Relaxed structures: Fm-3m Au(110) on R-3m RbLuS2(10-14)

3 cells of Au(110) on 1 of RbLuS2(10-14), with [001] along [1-210]; the film is strained by +1.6% and −4.0% in the plane and +2.2% along its normal. The learned potential PET-MAD placed the film on the substrate, for up to three pairs of terminations. DFT then relaxed up to 6 Å on each side of the interface, with the rest of the substrate held and the rest of the film rigid, and the same atoms of each slab alone.

The interface (Au24Lu7Rb7S14), relaxed in r2SCAN+rVV10:
52
Lattice="3.9486 0 0 0 8.863 0 0 0 44.8" pbc="T T F"
S 1.977 0.896 7.147
Rb 0.007 7.064 7.089
Lu 0.001 2.577 7.616
S 1.977 4.453 7.594
S 0.001 2.658 10.188
Rb 1.977 0.02 10.278
Lu 1.975 4.531 10.292
S 0 6.333 10.508
S 1.974 4.435 13.005
Rb 0 1.827 13.241
Lu 0 6.258 13.241
S 1.974 8.081 13.477
S 0 6.194 15.938
Rb 1.974 3.586 16.174
Lu 1.974 8.017 16.174
S 0 0.977 16.409
S 1.974 7.953 18.87
Lu 0 0.913 19.106
Rb 0 5.345 19.106
S 1.974 2.736 19.342
S 0.017 0.84 21.799
Lu 1.995 2.653 22.025
Rb 1.991 7.107 21.995
S 0.022 4.46 22.282
S 2.006 2.608 24.725
Lu 0.031 4.424 24.953
S 2.01 6.194 24.978
Rb 0.068 0.018 25.074
Au 2.157 2.768 27.281
Au 2.155 5.816 27.376
Au 2.131 8.738 27.714
Au 0.165 4.27 28.698
Au 0.164 1.403 28.855
Au 0.165 7.216 28.908
Au 2.141 2.834 30.277
Au 2.142 5.713 30.264
Au 2.145 8.72 30.494
Au 0.175 1.377 31.847
Au 0.177 4.279 31.828
Au 0.177 7.181 31.861
Au 2.157 2.8 33.355
Au 2.157 5.754 33.355
Au 2.157 8.709 33.355
Au 0.182 1.323 34.818
Au 0.182 4.277 34.818
Au 0.182 7.231 34.818
Au 2.158 2.796 36.396
Au 2.158 5.75 36.396
Au 2.158 8.704 36.396
Au 0.186 1.318 37.728
Au 0.186 4.272 37.728
Au 0.186 7.227 37.728

The strained slab of Fm-3m Au(110) alone (Au24), relaxed in r2SCAN+rVV10:
24
Lattice="3.9486 0 0 0 8.863 0 0 0 24" pbc="T T F"
Au 2.17 2.799 6.926
Au 2.17 5.753 6.926
Au 2.17 8.707 6.926
Au 0.196 1.322 8.239
Au 0.196 4.276 8.239
Au 0.196 7.23 8.239
Au 2.169 2.799 9.788
Au 2.169 5.753 9.788
Au 2.169 8.708 9.788
Au 0.195 1.322 11.241
Au 0.195 4.277 11.241
Au 0.195 7.231 11.241
Au 2.169 2.799 12.754
Au 2.169 5.753 12.754
Au 2.169 8.708 12.754
Au 0.194 1.322 14.216
Au 0.194 4.277 14.216
Au 0.194 7.231 14.216
Au 2.17 2.795 15.795
Au 2.17 5.75 15.795
Au 2.17 8.704 15.795
Au 0.198 1.317 17.127
Au 0.198 4.272 17.127
Au 0.198 7.226 17.127
